Relaxed structures from a DFT study of one H2O molecule in amorphous silicon oxycarbide with 9% C and no H (modelled as Si42C10O64)

They can include metastable forms, forms that only their symmetry keeps from distorting, and reference structures, such as a clean host or a free molecule. Many lattices were held, and may come from another functional. Learned potentials proposed many of the starting structures, and made any amorphous part.

A cell of the film with one added H2O (10 C, 2 H, 65 O and 42 Si atoms), relaxed in r2SCAN+rVV10:
119
Lattice="11.4653 -0.0098 0.0348 -0.0104 11.7536 -0.1837 0.0364 -0.1831 11.8966" pbc="T T T"
Si 11.288 8.892 -0.076
Si 0.889 6.292 -0.05
O 1.101 7.899 0.004
Si 8.155 8.615 0.13
O 3.371 0.625 0.241
Si 2.567 3.98 0.335
Si 5.326 9.488 0.251
O 0.19 10.362 0.423
O 9.283 5.447 0.535
Si 5.599 3.964 0.598
O 1.143 3.363 0.831
Si 8.733 3.983 0.962
C 9.816 8.276 0.975
O 3.925 9.254 1.09
C 6.935 9.529 1.209
C 3.914 3.959 1.598
Si 10.007 6.492 1.55
C 7.904 1.184 1.685
C 0.295 5.904 1.685
Si 3.168 0.224 1.813
C 7.045 4.108 1.791
O 4.126 6.809 1.938
Si 0.385 10.915 1.917
O 11.19 0.623 2.049
Si 0.183 3.989 2.009
Si 7.515 11.195 2.002
C 9.957 3.272 2.138
O 1.976 11.001 2.118
O 4.595 11.448 2.143
O 9.101 10.831 2.203
Si 9.811 1.404 2.391
Si 3.766 8.324 2.415
O 6.801 6.894 2.475
Si 9.652 9.334 2.532
O 2.873 1.572 2.614
Si 6.987 2.503 2.747
Si 6.873 8.489 2.734
Si 3.911 5.431 2.755
O 2.171 8.137 2.88
Si 3.93 2.706 3.018
O 9.362 6.234 3.034
O 11.163 9.81 3
Si 6.746 5.412 3.138
Si 1.248 6.749 3.14
O 5.452 2.151 3.198
O 8.396 8.749 3.429
O 0.857 3.574 3.451
C 5.244 8.998 3.519
Si 5.183 10.828 3.524
O 6.748 11.314 3.471
O 5.231 5.044 3.601
Si 9.451 3.186 3.961
C 2.51 5.696 3.99
O 9.905 1.6 4.067
O 7.825 2.953 4.088
O 0.053 6.813 4.284
O 3.268 3.142 4.488
Si 10.08 6.064 4.494
Si 1.904 4.074 4.578
O 7.418 5.514 4.616
O 4.185 11.331 4.685
O 10.036 4.44 4.821
O 4.611 7.048 5.124
Si 5.451 8.397 5.255
Si 3.116 6.633 5.468
O 9.323 6.825 5.69
O 6.918 7.886 5.75
H 3.274 1.633 5.898
Si 7.736 6.49 5.866
O 2.174 7.912 5.905
O 1.173 4.089 6.045
O 4.854 9.431 6.297
Si 4.038 10.902 6.264
O 2.907 0.92 6.455
O 3.434 5.769 6.821
O 2.676 10.326 6.976
O 5.19 -0.012 7.217
O 7.524 5.677 7.234
Si 2.042 8.864 7.249
H 2.693 1.303 7.32
Si 0.94 4.454 7.618
O 0.513 9.15 7.716
O 1.316 5.986 8.055
O 10.885 4.539 8.222
Si 2.888 6.362 8.237
O 1.966 3.46 8.432
O 2.894 7.978 8.38
O 10.326 7.295 8.516
Si 5.888 0.056 8.632
O 9.547 10.061 8.622
O 6.715 1.444 8.708
Si 10.705 8.869 8.728
O 4.6 3.023 8.836
Si 7.486 5.382 8.818
O 6.945 10.632 8.789
O 7.005 3.908 9.217
Si 10.457 5.816 9.219
Si 3.277 3.767 9.364
O 3.522 5.396 9.366
O 6.404 6.43 9.419
Si 6.049 2.672 9.527
O 8.915 5.501 9.554
Si 8.326 10.54 9.648
O 4.621 0.224 9.672
O 11.125 8.949 10.267
O 11.387 5.807 10.592
O 8.315 9.287 10.665
O 8.358 0.179 10.766
O 3.054 3.113 10.832
Si 6.121 6.614 10.999
O 5.268 7.994 11.157
Si 4.799 0.475 11.271
C 5.946 2.074 11.369
O 5.465 10.775 11.463
O 8.658 2.79 11.558
O 5.58 5.165 11.568
Si 7.766 1.413 11.73
O 2.332 5.34 11.742
O 7.533 6.989 11.701

A cell of the film with one added H2O (10 C, 2 H, 65 O and 42 Si atoms), relaxed in r2SCAN+rVV10:
119
Lattice="11.4653 -0.0098 0.0348 -0.0104 11.7536 -0.1837 0.0364 -0.1831 11.8966" pbc="T T T"
Si 11.218 8.854 -0.08
Si 0.817 6.247 -0.048
O 1.025 7.856 -0.007
Si 8.079 8.574 0.137
O 3.302 0.596 0.307
Si 5.26 9.452 0.272
Si 2.495 3.938 0.352
O 0.138 10.311 0.435
O 9.212 5.401 0.543
Si 5.524 3.921 0.604
O 1.072 3.317 0.846
Si 8.665 3.935 0.964
C 9.743 8.236 0.975
O 3.866 9.216 1.119
C 6.865 9.481 1.233
C 3.845 3.912 1.61
Si 9.936 6.449 1.554
C 7.826 1.131 1.687
C 0.221 5.863 1.688
C 6.979 4.059 1.795
Si 3.085 0.188 1.872
Si 0.314 10.866 1.929
O 11.117 0.572 2.041
Si 0.113 3.943 2.02
O 4.074 6.765 1.957
Si 7.438 11.148 2.024
C 9.887 3.218 2.14
O 9.026 10.791 2.224
O 1.897 10.957 2.162
O 4.497 11.401 2.228
Si 9.737 1.346 2.385
Si 3.702 8.275 2.433
O 6.744 6.842 2.508
Si 9.583 9.29 2.537
O 2.787 1.535 2.669
Si 6.914 2.448 2.737
Si 3.846 5.382 2.767
Si 6.815 8.438 2.752
O 2.104 8.095 2.88
Si 3.858 2.67 3.039
O 9.299 6.186 3.042
O 11.09 9.761 3.01
Si 6.688 5.351 3.145
Si 1.183 6.705 3.138
O 5.382 2.107 3.203
O 8.336 8.702 3.442
O 0.788 3.531 3.463
O 6.675 11.27 3.5
O 5.172 4.991 3.608
C 5.187 8.941 3.558
Si 5.114 10.774 3.582
Si 9.39 3.122 3.958
C 2.439 5.658 3.99
O 9.837 1.537 4.063
O 7.757 2.877 4.09
O 11.458 6.756 4.321
O 3.219 3.146 4.494
Si 10.031 5.998 4.492
Si 1.836 4.036 4.59
O 7.375 5.405 4.622
O 9.977 4.373 4.816
O 4.127 11.211 4.796
O 4.543 6.956 5.125
Si 5.435 8.259 5.253
Si 3.035 6.582 5.474
H 6.48 3.074 5.628
O 9.284 6.731 5.707
O 6.901 7.767 5.716
H 4.977 3.198 5.927
Si 7.705 6.372 5.878
O 2.109 7.884 5.891
O 1.095 4.074 6.049
Si 4.094 10.631 6.316
O 5.837 3.076 6.352
O 4.915 9.24 6.405
O 3.346 5.744 6.841
O 2.626 10.278 6.907
Si 1.94 8.832 7.232
O 4.98 -0.07 7.3
O 7.486 5.607 7.262
Si 0.851 4.436 7.621
O 0.42 9.147 7.701
O 1.214 5.982 8.04
O 10.79 4.524 8.211
Si 2.786 6.342 8.251
O 2.792 7.966 8.374
O 1.859 3.469 8.465
O 10.25 7.276 8.525
O 9.44 10.024 8.621
Si 5.756 0.022 8.684
O 6.602 1.389 8.736
Si 10.616 8.851 8.729
Si 7.418 5.324 8.845
O 6.823 10.588 8.799
O 4.515 3.032 8.877
Si 10.38 5.79 9.223
O 6.965 3.854 9.28
Si 3.177 3.748 9.381
O 3.409 5.388 9.393
O 6.328 6.377 9.43
Si 5.958 2.646 9.526
O 8.843 5.484 9.583
Si 8.216 10.5 9.648
O 4.512 0.178 9.741
O 11.048 8.941 10.265
O 11.321 5.767 10.59
O 8.217 9.249 10.671
O 8.262 0.136 10.763
O 2.963 3.078 10.846
Si 6.042 6.575 11.007
O 5.2 7.966 11.165
Si 4.72 0.454 11.325
C 5.866 2.043 11.386
O 5.4 10.757 11.527
O 8.591 2.737 11.567
O 5.5 5.133 11.589
Si 7.68 1.372 11.731
O 7.452 6.948 11.719
O 2.264 5.304 11.772

A cell of the film with one added H2O (10 C, 2 H, 65 O and 42 Si atoms), relaxed in r2SCAN+rVV10:
119
Lattice="11.471 -0.129 0.153 -0.1281 11.8684 0.2918 0.1527 0.2932 11.757" pbc="T T T"
Si 3.839 5.4 0.291
O 7.317 7.119 0.346
O 3.311 6.911 0.417
O 10.402 4.943 0.454
Si 11.16 6.337 0.538
O 10.102 7.474 1.066
Si 3.724 8.264 1.196
O 6.859 0.201 1.343
O 8.359 3.714 1.435
O 0.858 6.312 1.476
O 4.111 4.708 1.749
O 5.263 8.058 1.747
Si 6.747 7.345 1.854
O 2.538 8.284 2.342
Si 1.306 7.228 2.713
Si 9.698 7.325 2.654
Si 8.233 4.654 2.763
C 6.63 5.705 2.8
O 9.479 5.707 2.883
Si 5.083 4.746 3.064
C 8.035 8.014 3.223
Si 6.883 11.689 3.216
O 8.296 10.869 3.348
C 11.282 7.966 3.543
O 0.047 11.453 3.531
O 5.521 3.289 3.608
O 5.661 10.595 3.554
O 1.793 6.06 3.746
O 8.444 3.576 3.951
Si 0.026 9.892 4.026
O 10.311 1.534 4.167
Si 6.855 6.865 4.219
O 4.274 5.463 4.333
Si 8.396 9.524 4.294
C 7.196 1.059 4.414
Si 0.116 0.714 4.453
O 5.621 7.929 4.481
O 4.24 1.285 4.584
Si 8.829 2.141 4.606
O 1.601 1.309 4.785
Si 5.626 2.144 4.783
Si 2.948 6.223 4.841
Si 5.598 9.548 4.823
O 1.455 9.898 4.893
O 3.032 7.819 5.112
C 9.983 9.473 5.217
Si 10.672 7.708 5.335
O 7.096 5.905 5.537
Si 2.994 1.35 5.64
O 9.669 6.435 5.615
C 7.157 9.814 5.697
Si 1.978 8.773 5.929
O 4.434 9.978 5.872
O 9.136 2.554 6.142
Si 7.198 11.632 6.121
O 5.553 2.765 6.304
O 2.474 5.656 6.298
O 11.143 11.716 6.324
H 5.352 4.975 6.384
O 3.026 2.733 6.505
C 0.492 7.859 6.494
Si 8.359 6.115 6.551
Si 9.923 10.687 6.606
O 3.402 0.234 6.801
O 8.671 11.706 6.812
O 6.001 11.939 7.146
O 4.872 4.825 7.223
O 0.044 5.237 7.225
Si 1.257 6.301 7.17
O 8.041 7.559 7.205
Si 7.05 8.806 7.273
H 4.167 5.484 7.37
O 5.485 8.246 7.43
O 2.729 9.063 7.356
Si 4.308 9.398 7.436
Si 4.268 3.111 7.537
Si 4.772 0.186 7.749
Si 8.989 2.948 7.67
C 8.685 4.833 7.859
O 10.076 9.745 7.908
Si 10.994 8.435 8.1
O 7.764 2.077 8.264
Si 10.312 5.506 8.412
O 10.316 2.576 8.573
O 1.859 6.701 8.64
O 10.198 7.11 8.641
O 7.347 9.655 8.643
O 3.346 3.907 8.736
C 4.861 1.677 8.785
C 4.639 10.44 8.976
O 0.521 9.037 9.093
Si 6.532 2.294 9.295
O 6.365 3.925 9.348
Si 7.588 4.993 9.369
O 7.111 6.529 9.513
Si 1.483 7.895 9.701
O 10.804 4.829 9.767
Si 6.232 9.945 9.797
O 1.104 3.171 9.894
Si 11.002 3.22 9.905
O 2.728 8.777 10.133
Si 2.631 3.656 10.151
Si 3.91 1.114 10.352
Si 3.431 10.199 10.427
O 2.748 11.698 10.449
O 5.807 8.525 10.494
O 7.074 1.724 10.732
O 8.359 4.692 10.743
O 0.613 7.19 10.827
Si 6.441 7.095 10.865
O 3.209 2.398 10.989
O 6.784 10.95 10.971
O 2.903 4.913 11.147
O 10.158 2.859 11.26
O 5.431 5.912 11.321
O 4.928 0.559 11.489
Si 6.531 0.429 11.552
Si 9.398 4.182 11.857
O 3.865 9.872 11.999

A cell of the film with one added H2O (10 C, 2 H, 65 O and 42 Si atoms), relaxed in r2SCAN+rVV10:
119
Lattice="11.471 -0.129 0.153 -0.1281 11.8684 0.2918 0.1527 0.2932 11.757" pbc="T T T"
Si 3.919 5.419 0.282
O 10.344 5.042 0.414
O 3.364 6.918 0.421
O 7.385 7.165 0.362
Si 11.162 6.388 0.534
O 10.141 7.552 1.079
Si 3.75 8.275 1.202
O 6.794 0.231 1.365
O 8.419 3.731 1.4
O 0.863 6.329 1.467
O 4.14 4.691 1.727
O 5.298 8.103 1.734
Si 6.778 7.376 1.861
O 2.557 8.289 2.339
Si 8.262 4.669 2.72
Si 1.324 7.226 2.716
Si 9.715 7.356 2.658
C 6.65 5.721 2.784
O 9.495 5.737 2.866
Si 5.096 4.776 3.06
C 8.046 8.041 3.223
Si 6.831 11.725 3.247
O 8.253 10.915 3.381
O 0.035 11.429 3.535
O 5.513 3.315 3.63
C 11.301 7.966 3.56
O 5.621 10.625 3.592
O 1.809 6.057 3.737
O 8.454 3.584 3.91
Si 0.032 9.873 4.054
O 10.283 1.512 4.164
Si 6.865 6.87 4.221
O 4.277 5.489 4.297
Si 8.389 9.544 4.301
Si 0.078 0.688 4.457
C 7.158 1.105 4.461
O 5.626 7.94 4.463
Si 8.81 2.162 4.595
O 4.219 1.342 4.683
O 1.58 1.255 4.77
Si 5.582 2.235 4.847
Si 5.593 9.544 4.838
Si 2.952 6.195 4.86
O 1.452 9.89 4.938
O 3.024 7.794 5.141
C 9.977 9.464 5.226
Si 10.676 7.689 5.344
O 7.127 5.94 5.531
O 9.684 6.417 5.617
Si 2.928 1.266 5.678
C 7.151 9.823 5.71
O 4.433 9.943 5.903
Si 1.968 8.738 5.958
O 9.108 2.572 6.125
Si 7.192 11.642 6.137
O 2.44 5.579 6.272
O 11.121 11.705 6.339
O 5.389 2.994 6.359
C 0.485 7.821 6.509
O 2.878 2.577 6.649
Si 8.37 6.12 6.557
Si 9.908 10.663 6.628
O 6.099 0.105 6.843
O 8.66 11.694 6.84
O 3.242 11.997 7.098
Si 1.262 6.245 7.172
O 8.086 7.576 7.223
O 0.04 5.199 7.272
Si 7.071 8.806 7.288
O 2.731 9.017 7.385
O 5.52 8.224 7.453
Si 4.312 9.33 7.452
Si 4.194 2.93 7.558
Si 8.98 2.955 7.659
C 8.676 4.829 7.852
O 10.065 9.706 7.919
Si 4.622 11.975 8.038
Si 10.982 8.387 8.114
O 7.737 2.075 8.239
O 10.301 2.551 8.52
Si 10.311 5.445 8.467
O 3.629 4.058 8.61
O 1.864 6.673 8.639
O 10.222 7.061 8.7
O 7.345 9.682 8.655
C 4.837 1.606 8.773
C 4.629 10.397 8.99
O 0.531 9.028 9.078
Si 6.509 2.303 9.265
O 6.312 3.935 9.261
Si 7.578 4.965 9.349
O 7.186 6.524 9.543
O 1.229 3.493 9.551
Si 1.49 7.877 9.68
O 10.697 4.689 9.804
Si 6.229 9.943 9.815
H 0.982 0.879 9.933
Si 11.103 3.046 9.874
Si 2.741 3.802 9.969
O 2.721 8.766 10.15
O 11.569 1.141 10.216
Si 3.877 1.127 10.325
Si 3.419 10.183 10.429
O 2.704 11.697 10.442
O 5.846 8.519 10.513
O 7.014 1.742 10.72
O 8.294 4.535 10.718
O 3.114 2.442 10.802
O 0.627 7.195 10.82
Si 6.521 7.108 10.884
O 3.044 4.964 11.048
O 6.718 10.982 10.992
H 11.245 0.9 11.097
O 10.279 2.857 11.321
O 5.531 5.925 11.368
O 4.857 0.625 11.512
Si 6.467 0.465 11.569
Si 9.445 4.19 11.791
O 3.864 9.89 11.999

A cell of the film with one added H2O (10 C, 2 H, 65 O and 42 Si atoms), relaxed in r2SCAN+rVV10:
119
Lattice="11.471 -0.129 0.153 -0.1281 11.8684 0.2918 0.1527 0.2932 11.757" pbc="T T T"
Si 3.904 5.392 0.288
O 10.342 5.017 0.433
O 3.354 6.887 0.436
O 7.378 7.125 0.374
Si 11.151 6.377 0.544
O 10.116 7.523 1.088
Si 3.742 8.247 1.214
O 6.805 0.239 1.376
O 8.416 3.688 1.442
O 0.853 6.303 1.473
O 4.134 4.655 1.729
O 5.29 8.071 1.744
H 0.131 1.923 1.91
Si 6.772 7.356 1.868
O 2.545 8.264 2.344
H 1.629 1.791 2.389
O 0.72 1.969 2.68
Si 1.311 7.204 2.723
Si 9.703 7.336 2.672
Si 8.238 4.656 2.757
C 6.636 5.704 2.79
O 9.479 5.713 2.879
Si 5.085 4.758 3.069
C 8.034 8.026 3.229
Si 6.823 11.727 3.259
O 8.239 10.911 3.386
O 0.037 11.374 3.403
C 11.291 7.944 3.558
O 5.612 10.622 3.589
O 5.48 3.298 3.651
O 1.801 6.037 3.746
O 8.391 3.591 3.963
Si 0.026 9.868 4.021
O 10.148 1.466 4.068
Si 0.122 0.784 4.197
Si 6.848 6.864 4.223
O 4.271 5.489 4.294
Si 8.384 9.541 4.3
C 7.131 1.104 4.484
O 5.619 7.938 4.468
Si 8.768 2.148 4.613
O 4.237 1.299 4.717
O 1.651 1.17 4.753
Si 5.589 9.545 4.838
Si 5.571 2.222 4.873
Si 2.951 6.199 4.859
O 1.454 9.895 4.899
O 3.028 7.799 5.114
C 9.976 9.468 5.204
Si 10.673 7.7 5.342
O 7.111 5.922 5.526
O 9.678 6.425 5.624
Si 2.937 1.209 5.705
C 7.146 9.825 5.71
Si 1.981 8.758 5.926
O 4.43 9.943 5.902
O 9.157 2.566 6.136
Si 7.192 11.639 6.147
O 11.099 11.795 6.113
O 2.452 5.598 6.282
O 5.371 2.983 6.386
Si 8.351 6.124 6.544
C 0.502 7.851 6.491
Si 9.956 10.748 6.537
O 2.867 2.53 6.669
O 8.667 11.711 6.822
O 3.263 11.959 7.135
Si 1.268 6.28 7.162
O 8.061 7.573 7.209
O 5.992 11.96 7.176
Si 7.065 8.813 7.285
O 11.497 5.116 7.389
O 5.517 8.221 7.449
O 2.731 9.01 7.369
Si 4.311 9.328 7.453
Si 4.172 2.893 7.583
Si 8.999 2.969 7.662
C 8.681 4.845 7.851
O 10.185 9.839 7.862
Si 11.024 8.478 8.076
Si 4.637 11.954 8.071
O 7.76 2.091 8.25
Si 10.293 5.564 8.399
O 10.317 2.609 8.587
O 3.567 4.004 8.642
O 1.839 6.667 8.649
O 10.192 7.169 8.62
O 7.361 9.665 8.663
C 4.843 1.59 8.802
C 4.643 10.37 9.001
O 0.549 9.042 9.089
Si 6.518 2.291 9.275
O 6.322 3.926 9.278
Si 7.589 4.952 9.358
O 7.204 6.505 9.566
O 1.187 3.365 9.668
Si 1.482 7.875 9.691
O 10.752 4.897 9.772
Si 6.243 9.925 9.823
Si 11.06 3.306 9.858
Si 2.723 3.739 10.021
O 2.739 8.729 10.155
Si 3.876 1.086 10.354
Si 3.432 10.151 10.44
O 5.856 8.501 10.522
O 2.741 11.654 10.467
O 7.033 1.725 10.724
O 8.337 4.5 10.712
O 0.606 7.204 10.831
O 3.139 2.411 10.865
Si 6.512 7.085 10.895
O 6.726 10.965 11.003
O 3.006 4.932 11.074
O 10.341 2.904 11.285
O 5.511 5.9 11.357
O 4.875 0.615 11.543
Si 6.482 0.452 11.581
Si 9.43 4.17 11.843
O 3.876 9.855 12.01

A cell of the film with one added H2O (10 C, 2 H, 65 O and 42 Si atoms), relaxed in r2SCAN+rVV10:
119
Lattice="11.471 -0.129 0.153 -0.1281 11.8684 0.2918 0.1527 0.2932 11.757" pbc="T T T"
Si 3.889 5.393 0.274
O 10.364 4.988 0.419
O 3.344 6.891 0.43
O 7.357 7.122 0.352
Si 11.156 6.363 0.54
O 10.114 7.508 1.077
H 8.869 11.635 1.09
Si 3.742 8.247 1.213
O 8.386 3.708 1.413
O 6.686 0.328 1.452
O 0.847 6.3 1.481
O 4.143 4.669 1.717
O 5.284 8.056 1.754
Si 6.768 7.348 1.853
O 2.545 8.26 2.347
Si 8.24 4.657 2.744
Si 1.31 7.208 2.724
Si 9.701 7.337 2.661
C 6.642 5.705 2.785
O 9.481 5.715 2.867
Si 5.085 4.763 3.057
C 8.035 8.03 3.216
O 8.209 10.919 3.35
Si 6.774 11.75 3.281
O 0.02 11.426 3.502
C 11.289 7.962 3.55
O 5.588 10.625 3.619
O 5.507 3.315 3.651
O 1.782 6.048 3.762
O 8.444 3.573 3.929
Si 0.026 9.875 4.033
O 10.269 1.502 4.123
Si 6.853 6.863 4.217
O 4.266 5.499 4.277
Si 8.37 9.55 4.285
Si 0.075 0.69 4.421
C 7.147 1.112 4.5
O 5.624 7.931 4.48
Si 8.813 2.151 4.61
O 1.579 1.247 4.738
O 4.212 1.337 4.689
Si 5.563 2.242 4.875
Si 2.952 6.209 4.856
Si 5.579 9.539 4.851
O 1.447 9.905 4.917
O 3.02 7.812 5.109
C 9.965 9.476 5.207
Si 10.673 7.703 5.338
O 7.131 5.909 5.51
O 9.693 6.418 5.608
Si 2.913 1.252 5.673
C 7.146 9.825 5.705
Si 1.978 8.76 5.939
O 4.423 9.935 5.916
O 9.201 2.572 6.126
Si 7.178 11.641 6.153
O 2.473 5.615 6.29
O 11.11 11.724 6.306
O 5.339 3.005 6.378
Si 8.369 6.115 6.531
C 0.493 7.849 6.497
O 2.836 2.562 6.645
Si 9.902 10.682 6.606
O 8.653 11.704 6.84
O 3.231 11.988 7.096
O 5.956 11.959 7.147
O 0.055 5.23 7.241
Si 1.283 6.283 7.17
O 8.071 7.565 7.19
Si 7.06 8.796 7.275
O 5.513 8.207 7.442
O 2.727 9.002 7.38
Si 4.309 9.32 7.467
Si 4.137 2.906 7.581
Si 9.001 2.962 7.652
C 8.701 4.838 7.84
O 10.087 9.746 7.905
Si 11.004 8.435 8.098
Si 4.603 11.966 8.051
O 7.736 2.098 8.182
Si 10.316 5.523 8.405
O 10.31 2.57 8.585
O 7.349 9.658 8.638
O 3.507 3.992 8.653
O 1.846 6.687 8.654
O 10.201 7.12 8.65
C 4.835 1.606 8.771
C 4.633 10.382 8.99
O 0.532 9.042 9.089
Si 6.502 2.32 9.221
O 6.317 3.959 9.213
Si 7.581 4.979 9.326
O 7.183 6.529 9.529
Si 1.486 7.894 9.7
O 1.18 3.256 9.762
O 10.783 4.841 9.771
Si 6.243 9.938 9.809
Si 11.057 3.248 9.865
Si 2.722 3.699 10.065
O 2.721 8.771 10.172
Si 3.977 1.09 10.388
O 5.836 8.511 10.501
Si 3.448 10.179 10.461
O 2.79 11.69 10.509
O 7.062 1.823 10.665
O 8.33 4.564 10.691
O 0.611 7.203 10.832
O 3.251 2.422 10.908
Si 6.488 7.094 10.867
O 6.778 10.949 10.959
O 2.972 4.936 11.078
O 10.237 2.861 11.256
O 5.487 5.904 11.32
O 5.057 0.583 11.458
H 9.277 1.221 11.502
Si 6.717 0.48 11.559
O 8.825 0.373 11.696
Si 9.404 4.191 11.822
O 3.888 9.858 12.025

A cell of the film with one added H2O (10 C, 2 H, 65 O and 42 Si atoms), relaxed in r2SCAN+rVV10:
119
Lattice="11.471 -0.129 0.153 -0.1281 11.8684 0.2918 0.1527 0.2932 11.757" pbc="T T T"
Si 3.9 5.36 0.317
O 3.729 9.53 0.289
O 7.375 7.097 0.414
O 10.328 4.992 0.465
O 3.348 6.856 0.478
Si 11.14 6.349 0.585
O 10.111 7.502 1.127
Si 3.742 8.218 1.251
O 6.806 0.202 1.408
O 8.399 3.67 1.471
O 0.84 6.29 1.517
O 4.142 4.629 1.757
O 5.288 8.037 1.787
Si 6.771 7.325 1.91
O 2.545 8.244 2.382
Si 9.701 7.317 2.71
Si 8.25 4.627 2.791
C 6.64 5.674 2.834
Si 1.304 7.195 2.761
O 9.484 5.693 2.92
Si 5.083 4.727 3.1
C 8.036 7.999 3.277
Si 6.833 11.692 3.288
O 8.248 10.875 3.423
C 11.285 7.942 3.6
O 5.622 10.589 3.629
O 0.01 11.405 3.558
O 5.501 3.274 3.686
O 1.782 6.034 3.791
O 8.45 3.554 3.987
O 10.226 1.428 4.15
Si 0.025 9.862 4.081
O 4.257 5.451 4.326
Si 6.853 6.832 4.265
Si 8.388 9.514 4.347
Si 0.088 0.695 4.466
C 7.159 1.072 4.51
O 5.621 7.903 4.514
Si 8.81 2.112 4.643
O 1.668 1.058 4.735
O 4.267 1.25 4.727
Si 5.59 2.189 4.897
Si 2.942 6.168 4.893
Si 5.593 9.511 4.877
O 1.456 9.866 4.952
O 0.486 3.336 5.196
O 3.028 7.765 5.172
C 9.977 9.451 5.274
Si 10.673 7.682 5.388
H 11.341 3.908 5.597
O 7.12 5.886 5.565
Si 2.959 1.145 5.689
O 9.69 6.392 5.668
C 7.149 9.793 5.753
H 1.194 3.388 5.858
O 4.433 9.904 5.942
Si 1.982 8.729 5.979
O 9.133 2.53 6.178
Si 7.19 11.61 6.18
O 2.436 5.563 6.32
O 5.361 2.945 6.41
O 11.115 11.735 6.359
C 0.496 7.828 6.545
O 2.858 2.483 6.647
Si 8.357 6.091 6.586
Si 9.922 10.68 6.656
O 8.654 11.677 6.884
O 3.266 11.924 7.149
Si 1.27 6.265 7.211
O 8.068 7.541 7.247
O 5.983 11.936 7.196
Si 7.066 8.777 7.326
O 11.497 5.096 7.433
O 2.735 8.979 7.418
O 5.52 8.183 7.489
Si 4.316 9.292 7.495
Si 4.155 2.849 7.597
Si 8.99 2.927 7.707
C 8.682 4.808 7.891
O 10.111 9.751 7.962
Si 11.01 8.426 8.144
Si 4.634 11.921 8.099
O 7.748 2.057 8.292
Si 10.289 5.517 8.456
O 10.315 2.569 8.618
O 3.534 3.959 8.644
O 1.843 6.639 8.695
O 10.191 7.117 8.687
O 7.358 9.634 8.699
C 4.829 1.558 8.825
C 4.645 10.341 9.036
O 0.55 9.011 9.134
Si 6.501 2.265 9.309
O 6.31 3.901 9.309
Si 7.583 4.92 9.397
O 7.206 6.477 9.603
O 1.185 3.307 9.697
Si 1.485 7.847 9.741
O 10.769 4.846 9.815
Si 11.057 3.25 9.903
Si 6.244 9.898 9.861
Si 2.717 3.703 10.049
O 2.744 8.7 10.195
Si 3.869 1.053 10.389
Si 3.434 10.125 10.479
O 2.735 11.622 10.495
O 5.859 8.473 10.559
O 8.336 4.467 10.744
O 7.015 1.702 10.759
O 3.161 2.392 10.893
Si 6.513 7.058 10.933
O 0.604 7.174 10.873
O 6.736 10.938 11.035
O 3.011 4.912 11.083
O 10.319 2.862 11.314
O 5.508 5.875 11.388
Si 6.48 0.421 11.613
O 4.873 0.567 11.565
Si 9.428 4.13 11.88

A cell of the film with one added H2O (10 C, 2 H, 65 O and 42 Si atoms), relaxed in r2SCAN+rVV10:
119
Lattice="11.471 -0.129 0.153 -0.1281 11.8684 0.2918 0.1527 0.2932 11.757" pbc="T T T"
Si 3.937 5.448 0.228
O 10.354 5.064 0.346
O 7.399 7.207 0.299
O 3.375 6.944 0.363
Si 11.169 6.41 0.469
O 10.15 7.576 1.012
Si 3.758 8.304 1.142
O 6.793 0.264 1.302
O 8.431 3.759 1.33
O 0.871 6.359 1.402
O 4.15 4.719 1.672
O 5.307 8.135 1.672
Si 6.787 7.409 1.796
O 2.565 8.318 2.278
Si 8.271 4.698 2.647
Si 9.722 7.385 2.591
C 6.659 5.752 2.718
Si 1.331 7.255 2.651
O 9.502 5.766 2.8
Si 5.106 4.807 3.002
C 8.053 8.072 3.158
Si 6.833 11.756 3.182
O 8.255 10.947 3.32
C 11.307 7.995 3.495
O 5.623 10.656 3.528
O 0.036 11.459 3.481
O 5.522 3.346 3.574
O 1.818 6.087 3.673
O 8.457 3.613 3.838
Si 0.037 9.902 3.989
O 10.284 1.542 4.11
O 4.286 5.521 4.238
Si 6.871 6.902 4.153
Si 8.392 9.575 4.234
Si 0.079 0.719 4.397
C 7.158 1.135 4.398
O 5.632 7.971 4.396
Si 8.808 2.192 4.525
O 4.221 1.373 4.62
O 1.581 1.284 4.712
Si 5.585 2.265 4.787
Si 2.959 6.224 4.797
Si 5.596 9.575 4.773
O 1.456 9.919 4.876
O 3.03 7.822 5.081
C 9.98 9.492 5.161
Si 10.68 7.717 5.279
O 7.125 5.973 5.465
Si 2.932 1.295 5.615
O 9.685 6.447 5.553
C 7.154 9.854 5.646
O 4.437 9.972 5.839
Si 1.973 8.768 5.894
O 9.093 2.607 6.056
Si 7.194 11.672 6.072
O 2.44 5.606 6.206
O 5.385 3.022 6.3
O 11.122 11.741 6.287
C 0.489 7.851 6.445
Si 8.367 6.154 6.49
O 2.874 2.604 6.59
Si 9.908 10.69 6.556
O 3.373 0.158 6.745
O 6.102 0.135 6.782
O 8.663 11.723 6.778
Si 1.264 6.274 7.107
O 0.038 5.231 7.206
O 8.09 7.611 7.156
Si 7.072 8.838 7.223
O 2.733 9.049 7.322
O 5.522 8.253 7.389
Si 4.315 9.36 7.389
Si 4.19 2.957 7.5
Si 8.963 2.998 7.586
C 8.668 4.866 7.784
O 10.083 9.75 7.86
Si 10.989 8.42 8.05
Si 4.624 12.004 7.977
O 7.73 2.11 8.174
O 10.29 2.582 8.439
Si 10.304 5.483 8.393
O 3.62 4.081 8.551
O 1.869 6.701 8.572
O 10.221 7.098 8.63
O 7.349 9.714 8.59
C 4.836 1.635 8.713
C 4.632 10.425 8.926
O 0.538 9.056 9.017
H 11.386 0.696 9.09
Si 6.505 2.338 9.205
O 6.309 3.97 9.198
Si 7.578 4.997 9.29
O 1.216 3.57 9.53
O 7.193 6.557 9.482
Si 1.497 7.902 9.617
O 10.672 4.72 9.727
O 0.122 1.288 9.764
Si 11.096 3.08 9.805
Si 6.233 9.975 9.752
Si 2.74 3.831 9.917
H 0.985 0.973 10.089
O 2.73 8.787 10.086
Si 3.876 1.149 10.262
O 5.853 8.551 10.449
Si 3.426 10.205 10.368
O 2.71 11.716 10.381
O 7.014 1.777 10.656
O 3.086 2.452 10.73
O 8.293 4.559 10.657
Si 6.533 7.143 10.825
O 0.634 7.215 10.752
O 6.719 11.017 10.926
O 3.073 4.983 10.996
O 10.293 2.879 11.245
O 5.55 5.96 11.319
Si 6.471 0.5 11.507
O 4.86 0.661 11.452
Si 9.458 4.207 11.719
O 3.873 9.915 11.936
